Relaxed structures from a DFT study of B on C's site next to Cl on C's site in SiC (P63mc); 4H polytype

They can include metastable forms, forms that only their symmetry keeps from distorting, and reference structures, such as a clean host or a free molecule. Many lattices were held, and may come from another functional. Learned potentials proposed many of the starting structures, and made any amorphous part.

A supercell with the defect (1 B, 46 C, 1 Cl and 48 Si atoms), relaxed in r2SCAN:
96
Lattice="9.2337 5.3311 0 -9.2337 5.3311 0 0 5.3311 10.0772" pbc="T T T"
Si 1.54 2.671 0.004
Si -6.112 5.314 0.005
Si -3.042 5.336 0.028
Si -0.033 5.341 0.026
Si 3.03 5.318 0.012
Si -4.643 7.961 0.008
Si -1.541 7.989 0.008
Si 1.564 7.971 0.003
Si 4.611 7.997 0.01
Si 5.842 5.145 0.107
Si 0.304 10.488 0.122
Si -1.537 3.33 0.238
C -1.542 2.637 1.945
C 1.534 2.663 1.891
C -6.156 5.33 1.888
C 3.071 5.326 1.896
C 6.138 5.32 1.906
C -3.111 5.358 1.913
C 0.034 5.359 1.909
C -4.634 7.994 1.892
C -1.534 7.996 1.889
C 1.548 7.998 1.892
C 4.618 7.995 1.89
C 0.019 10.65 1.914
Si 0.003 1.777 2.53
Si -4.619 4.448 2.522
Si 1.541 4.448 2.525
Si 4.587 4.426 2.538
Si -1.536 4.472 2.467
Si -6.158 7.098 2.529
Si -3.094 7.116 2.519
Si 0.017 7.112 2.527
Si 3.079 7.099 2.524
Si 6.151 7.109 2.53
Si -1.538 9.767 2.515
Si 1.57 9.758 2.544
C -1.523 4.446 4.375
C 1.554 4.431 4.412
C -6.155 7.1 4.418
C -3.077 7.131 4.39
C 0.003 7.115 4.414
C 3.078 7.1 4.414
C 6.152 7.108 4.416
C -4.618 9.771 4.42
C -1.536 9.793 4.398
C 1.544 9.768 4.423
C 4.603 9.76 4.395
C 0.008 12.436 4.415
Si -3.079 5.329 4.989
Si 0.012 5.319 4.99
Si 3.081 5.329 5.042
Si -7.689 7.99 5.042
Si -4.616 7.993 5.039
Si -1.541 8.021 4.999
Si 1.546 7.993 5.038
Si 4.615 7.996 5.044
Si 7.697 8.011 5.021
Si -3.08 10.669 5.039
Si 0.006 10.668 5.038
Si 3.084 10.657 5.049
C 0.046 5.329 6.903
C -4.638 8.018 6.924
C -1.517 8.037 6.903
C 1.547 7.994 6.923
C 4.603 7.964 6.93
B 6.127 10.647 6.921
C -6.154 10.658 6.928
C -3.075 10.657 6.923
C -0.002 10.661 6.921
C 3.045 10.662 6.933
C -1.525 13.306 6.915
C 1.538 13.327 6.929
Si -1.524 6.231 7.205
Si 1.562 6.225 7.54
Si 6.154 8.844 7.548
Si -3.092 8.881 7.546
Si 0.022 8.897 7.546
Si -1.535 11.549 7.547
Si -0.003 14.208 7.537
Si -6.161 8.891 7.555
Si 3.082 8.885 7.555
Si -4.617 11.539 7.558
Si 1.525 11.55 7.56
Si 4.58 11.569 7.554
C 1.57 6.221 9.447
C -3.131 8.889 9.424
C 0.056 8.902 9.421
C -1.538 11.586 9.432
C 0.011 14.192 9.445
Cl -1.523 6.241 9.499
C 6.138 8.832 9.467
C -6.153 8.882 9.452
C 3.071 8.88 9.453
C -4.608 11.543 9.452
C 1.523 11.554 9.455
C 4.564 11.558 9.471

A supercell with the defect (1 B, 46 C, 1 Cl and 48 Si atoms), relaxed in HSE06:
96
Lattice="9.2337 5.3311 0 -9.2337 5.3311 0 0 5.3311 10.0772" pbc="T T T"
Si 1.54 2.672 0.004
Si -6.111 5.315 0.004
Si -3.045 5.337 0.027
Si -0.031 5.342 0.025
Si 3.029 5.319 0.012
Si -4.643 7.961 0.007
Si -1.541 7.988 0.008
Si 1.564 7.971 0.003
Si 4.61 7.998 0.009
Si 5.841 5.144 0.106
Si 0.303 10.489 0.122
Si -1.537 3.329 0.239
C -1.542 2.638 1.946
C 1.534 2.663 1.891
C -6.157 5.33 1.888
C 3.072 5.325 1.896
C 6.138 5.32 1.905
C -3.11 5.356 1.912
C 0.033 5.358 1.909
C -4.634 7.995 1.891
C -1.534 7.996 1.889
C 1.547 7.998 1.892
C 4.617 7.995 1.89
C 0.02 10.65 1.915
Si 0.003 1.777 2.53
Si -4.62 4.447 2.521
Si 1.541 4.447 2.524
Si 4.587 4.425 2.539
Si -1.536 4.472 2.47
Si -6.158 7.098 2.529
Si -3.093 7.116 2.518
Si 0.016 7.112 2.527
Si 3.079 7.099 2.524
Si 6.15 7.109 2.53
Si -1.539 9.767 2.515
Si 1.57 9.757 2.545
C -1.523 4.446 4.376
C 1.554 4.43 4.412
C -6.155 7.099 4.418
C -3.077 7.13 4.391
C 0.003 7.115 4.415
C 3.078 7.1 4.414
C 6.152 7.107 4.416
C -4.618 9.77 4.421
C -1.536 9.793 4.398
C 1.544 9.768 4.424
C 4.602 9.76 4.395
C 0.008 12.437 4.415
Si -3.08 5.328 4.986
Si 0.013 5.319 4.99
Si 3.081 5.329 5.041
Si -7.689 7.99 5.041
Si -4.617 7.992 5.039
Si -1.541 8.021 4.999
Si 1.546 7.993 5.038
Si 4.615 7.996 5.043
Si 7.697 8.011 5.021
Si -3.08 10.669 5.038
Si 0.006 10.668 5.038
Si 3.084 10.657 5.049
C 0.047 5.329 6.903
C -4.638 8.018 6.924
C -1.517 8.039 6.904
C 1.547 7.994 6.923
C 4.603 7.964 6.93
B 6.126 10.647 6.921
C -6.154 10.658 6.928
C -3.075 10.657 6.923
C -0.002 10.661 6.921
C 3.045 10.662 6.934
C -1.525 13.305 6.916
C 1.538 13.327 6.929
Si -1.522 6.231 7.203
Si 1.563 6.225 7.541
Si 6.154 8.843 7.548
Si -3.092 8.881 7.546
Si 0.022 8.898 7.546
Si -1.535 11.549 7.548
Si -0.003 14.208 7.537
Si -6.161 8.891 7.555
Si 3.083 8.886 7.555
Si -4.617 11.538 7.558
Si 1.524 11.551 7.56
Si 4.578 11.57 7.555
C 1.57 6.221 9.447
C -3.131 8.89 9.425
C 0.057 8.904 9.422
C -1.538 11.584 9.433
C 0.011 14.192 9.445
Cl -1.523 6.238 9.499
C 6.138 8.831 9.467
C -6.154 8.883 9.453
C 3.072 8.881 9.454
C -4.609 11.544 9.451
C 1.524 11.556 9.454
C 4.563 11.558 9.471

A supercell with the defect (1 B, 46 C, 1 Cl and 48 Si atoms), relaxed in PBEsol:
96
Lattice="9.2337 5.3311 0 -9.2337 5.3311 0 0 5.3311 10.0772" pbc="T T T"
Si 1.546 2.673 0.006
Si -6.125 5.314 0.008
Si 3.042 5.32 0.017
Si -3.075 5.357 0.012
Si -0.001 5.36 0.011
Si -4.644 7.974 0.011
Si -1.541 7.986 0.009
Si 1.566 7.984 0.006
Si 4.605 8.001 0.011
Si 5.782 5.107 0.135
Si 0.357 10.458 0.147
Si -1.533 3.191 0.181
C -1.543 2.663 1.933
C 1.535 2.663 1.891
C -6.152 5.334 1.89
C -3.091 5.345 1.896
C 0.014 5.347 1.894
C 3.065 5.33 1.899
C 6.144 5.329 1.918
C -4.633 7.99 1.894
C -1.534 7.998 1.89
C 1.543 7.993 1.893
C 4.616 7.997 1.891
C 0.012 10.658 1.927
Si 0.003 1.777 2.529
Si -4.617 4.449 2.517
Si 1.539 4.448 2.521
Si 4.588 4.428 2.528
Si -1.537 4.473 2.507
Si -6.156 7.097 2.532
Si -3.09 7.114 2.513
Si 0.012 7.11 2.524
Si 3.076 7.098 2.525
Si 6.149 7.109 2.531
Si -1.538 9.775 2.517
Si 1.568 9.76 2.534
C -1.523 4.445 4.388
C 1.551 4.432 4.41
C -6.156 7.101 4.419
C -3.077 7.127 4.389
C 0.002 7.112 4.414
C 3.08 7.103 4.414
C 6.154 7.11 4.416
C -4.619 9.77 4.417
C -1.535 9.79 4.401
C 1.547 9.768 4.42
C 4.606 9.763 4.392
C 0.006 12.439 4.413
Si -3.083 5.332 4.995
Si 0.016 5.323 5
Si 3.082 5.33 5.038
Si -7.69 7.992 5.041
Si -4.616 7.995 5.036
Si -1.541 8.018 5
Si 1.547 7.995 5.035
Si 4.615 7.999 5.043
Si 7.697 8.004 5.028
Si -3.081 10.667 5.034
Si 0.007 10.667 5.034
Si 3.084 10.658 5.046
C 0.048 5.328 6.908
C -4.635 8.021 6.923
C -1.517 8.042 6.908
C 1.546 7.998 6.922
C 4.603 7.966 6.928
B 6.126 10.646 6.927
C -6.155 10.66 6.924
C -3.077 10.66 6.922
C 0 10.664 6.92
C 3.047 10.664 6.931
C -1.525 13.302 6.917
C 1.539 13.33 6.927
Si -1.522 6.233 7.22
Si 1.563 6.229 7.542
Si -3.091 8.886 7.541
Si 0.023 8.903 7.541
Si -1.535 11.545 7.549
Si -0.004 14.207 7.539
Si 6.155 8.841 7.551
Si -6.161 8.894 7.552
Si 3.083 8.889 7.554
Si -4.621 11.541 7.555
Si 1.528 11.555 7.556
Si 4.579 11.575 7.557
C 1.575 6.235 9.441
C -6.151 8.885 9.447
C -3.12 8.904 9.434
C 0.049 8.917 9.431
C 3.07 8.884 9.45
C -1.539 11.563 9.444
C 0.003 14.182 9.439
Cl -1.525 6.249 9.511
C 6.146 8.818 9.459
C -4.62 11.548 9.45
C 1.531 11.56 9.452
C 4.559 11.573 9.466

A supercell with the defect (1 B, 46 C, 1 Cl and 48 Si atoms), relaxed in RPBE:
96
Lattice="9.2337 5.3311 0 -9.2337 5.3311 0 0 5.3311 10.0772" pbc="T T T"
Si 1.545 2.673 0.005
Si -6.123 5.314 0.007
Si 3.04 5.319 0.015
Si -3.067 5.351 0.016
Si -0.008 5.354 0.014
Si -4.643 7.972 0.01
Si -1.541 7.986 0.009
Si 1.565 7.982 0.005
Si 4.606 8 0.011
Si 5.798 5.117 0.127
Si 0.345 10.464 0.14
Si -1.535 3.243 0.203
C -1.543 2.654 1.939
C 1.535 2.663 1.891
C -6.153 5.333 1.889
C -3.097 5.348 1.901
C 0.02 5.349 1.898
C 3.067 5.329 1.898
C 6.144 5.327 1.916
C -4.633 7.991 1.893
C -1.534 7.997 1.89
C 1.544 7.994 1.893
C 4.617 7.996 1.891
C 0.013 10.656 1.924
Si 0.004 1.777 2.53
Si -4.618 4.448 2.519
Si 1.54 4.448 2.522
Si 4.589 4.428 2.529
Si -1.537 4.472 2.497
Si -6.156 7.097 2.531
Si -3.091 7.114 2.515
Si 0.013 7.11 2.525
Si 3.076 7.098 2.525
Si 6.149 7.109 2.532
Si -1.538 9.773 2.517
Si 1.568 9.759 2.536
C -1.523 4.445 4.384
C 1.552 4.432 4.41
C -6.156 7.101 4.419
C -3.077 7.128 4.389
C 0.002 7.113 4.414
C 3.08 7.102 4.414
C 6.153 7.109 4.416
C -4.618 9.77 4.417
C -1.536 9.791 4.401
C 1.546 9.769 4.42
C 4.605 9.762 4.393
C 0.006 12.438 4.414
Si -3.082 5.331 4.995
Si 0.014 5.322 4.998
Si 3.082 5.329 5.038
Si -7.69 7.991 5.041
Si -4.617 7.994 5.036
Si -1.541 8.019 5
Si 1.547 7.995 5.035
Si 4.615 7.998 5.043
Si 7.697 8.006 5.025
Si -3.081 10.668 5.035
Si 0.007 10.667 5.035
Si 3.084 10.658 5.047
C 0.048 5.328 6.907
C -4.636 8.02 6.923
C -1.517 8.041 6.908
C 1.546 7.997 6.921
C 4.603 7.966 6.929
B 6.125 10.646 6.926
C -6.155 10.659 6.925
C -3.076 10.659 6.923
C 0 10.663 6.92
C 3.047 10.664 6.932
C -1.525 13.303 6.916
C 1.539 13.329 6.928
Si -1.524 6.231 7.215
Si 1.563 6.228 7.541
Si 6.155 8.842 7.549
Si -3.091 8.884 7.542
Si 0.023 8.901 7.542
Si -1.535 11.546 7.548
Si -0.004 14.207 7.538
Si -6.161 8.893 7.553
Si 3.083 8.888 7.554
Si -4.62 11.54 7.556
Si 1.527 11.553 7.558
Si 4.58 11.573 7.555
C 1.574 6.232 9.442
C -6.152 8.884 9.448
C -3.126 8.899 9.43
C 0.053 8.911 9.427
C 3.071 8.883 9.45
C -1.538 11.568 9.44
C 0.004 14.183 9.439
Cl -1.523 6.248 9.507
C 6.145 8.822 9.46
C -4.617 11.547 9.451
C 1.53 11.559 9.452
C 4.561 11.57 9.466
